Relaxed point defects in Ge2TeSe (Pm)

Each is one defect in a periodic cell, named by the atoms that it adds and removes. Nearby atoms may have rearranged, and its site needn't be the most stable one. Unless it was free, the lattice is the bulk crystal's, which may come from another functional.

One interstitial Co atom (CoGe24Se12Te12, atomic moments summing to 1.1 μB), loosely relaxed in r2SCAN+rVV10:
49
Lattice="4.7294 -8.0892 -5.8856 4.7294 8.0892 -5.8856 3.3687 0 11.7906" pbc="T T T"
Te 8.862 -0.048 -8.714
Ge 4.783 0.025 -5.932
Ge 8.723 0.324 -5.82
Se 6.586 1.843 -5.836
Se 6.346 -6.065 -5.667
Se 6.379 -2.079 -5.673
Se 6.303 6.152 -5.617
Ge 6.416 -6.08 -3.107
Ge 6.436 -1.996 -3.075
Ge 6.526 2.025 -3.149
Ge 6.431 6.17 -3.033
Te 4.133 -0.052 -2.867
Te 8.479 -0.098 -2.878
Te 8.454 4.022 -2.866
Te 4.145 -4.08 -2.845
Te 8.353 -4.082 -2.777
Te 4.205 3.936 -2.738
Se 6.37 1.628 -0.207
Ge 8.7 4.082 -0.125
Ge 4.193 -3.921 -0.001
Ge 4.322 0.022 -0.022
Ge 8.517 0.145 -0.018
Ge 8.57 -4.024 0.097
Ge 12.713 0.161 0.077
Se 5.848 -5.991 0.233
Se 10.423 -2.262 0.237
Se 5.944 -2.061 0.17
Se 10.245 2.023 0.152
Ge 4.263 4.14 0.259
Se 5.941 5.966 0.293
Co 6.648 3.665 0.813
Ge 6.029 2.169 2.654
Ge 5.992 -6.019 2.817
Ge 6.05 -1.965 2.781
Ge 10.324 -2.044 2.8
Ge 10.26 2.069 2.802
Ge 6.005 6.104 2.848
Te 3.71 -0.018 3.042
Te 8.016 -0.04 2.999
Te 7.967 -4.082 3.063
Te 7.987 3.972 3.178
Ge 8.019 -3.963 5.938
Ge 3.727 0.056 5.911
Se 5.522 -2.025 6.038
Se 5.459 1.956 6.086
Ge 7.881 4.319 6.128
Ge 5.541 -2.013 8.65
Ge 5.551 2.029 8.665
Te 3.228 -0.022 8.948

One interstitial Co atom (CoGe24Se12Te12, charge +2, atomic moments summing to 1.1 μB), relaxed in r2SCAN+rVV10:
49
Lattice="4.7294 -8.0892 -5.8856 4.7294 8.0892 -5.8856 3.3687 0 11.7906" pbc="T T T"
Te 8.961 -0.041 -8.723
Ge 4.852 -0.007 -5.92
Ge 8.865 0.251 -5.841
Se 6.668 1.805 -5.766
Se 6.366 5.941 -5.815
Se 6.38 -6.069 -5.685
Se 6.482 -2.124 -5.735
Ge 6.437 6.03 -3.265
Ge 6.471 -6.12 -3.151
Ge 6.495 -2.087 -3.158
Ge 6.521 1.991 -3.216
Te 4.213 -4.072 -2.859
Te 4.233 -0.076 -2.884
Te 8.515 -0.108 -2.853
Te 8.525 -4.099 -2.833
Te 4.275 3.974 -2.82
Te 8.455 4.019 -2.832
Ge 8.487 -4.127 0.037
Ge 4.213 -3.898 -0.015
Ge 4.291 0.013 -0.031
Ge 8.572 0.083 0.021
Ge 4.323 3.991 -0.013
Ge 8.408 4.254 0.029
Se 10.375 1.874 0.139
Se 5.905 -6.018 0.213
Se 6 -2.054 0.17
Se 6.023 1.901 0.185
Se 6.073 5.875 0.242
Se 10.188 -2.122 0.296
Ge 6.064 -2.04 2.739
Ge 10.384 1.99 2.707
Ge 5.798 6.026 2.715
Ge 5.981 -6.046 2.779
Ge 6.049 1.947 2.756
Ge 10.367 -2.067 2.886
Te 8.02 -4.114 3.043
Te 8.088 -0.071 3.027
Te 3.739 -0.048 3.026
Te 8.077 3.968 3.092
Co 7.231 6.11 4.646
Ge 7.872 -7.805 5.896
Ge 8.073 -3.974 5.907
Ge 3.752 0.032 5.869
Ge 8.04 4.078 5.869
Se 5.466 -2.024 6.042
Se 5.493 1.947 6.095
Ge 5.598 -2.053 8.615
Ge 5.618 1.96 8.648
Te 3.297 0.014 8.949
